Relaxed surfaces of CsBaLaTe7 (Cmcm)

Miller indices refer to the conventional cell with roughly a = 4.6 Å, b = 71.2 Å, c = 4.6 Å. A slab's termination, or an adsorbate's site, needn't be the most stable one. Unless it was free, the lattice is the bulk crystal's, which may come from another functional.

A (010) slab (2 Ba, 2 Cs, 2 La and 14 Te atoms), relaxed in r2SCAN+rVV10:
20
Lattice="4.5376 0 0 0 4.5545 0 0 0 48.8455" pbc="T T F"
Te 1.134 0 8.17
Te 3.403 2.277 8.174
Ba 3.403 0 10.819
Te 1.134 0 13.554
Te 3.403 2.277 13.55
Cs 1.134 2.277 16.661
Te 1.134 0 19.783
Te 3.403 2.277 19.784
La 3.403 0 22.337
Te 1.134 2.277 23.196
Te 3.403 0 25.649
La 1.134 2.277 26.509
Te 1.134 0 29.061
Te 3.403 2.277 29.063
Cs 3.403 0 32.185
Te 1.134 0 35.295
Te 3.403 2.277 35.291
Ba 1.134 2.277 38.027
Te 1.134 0 40.672
Te 3.403 2.277 40.676
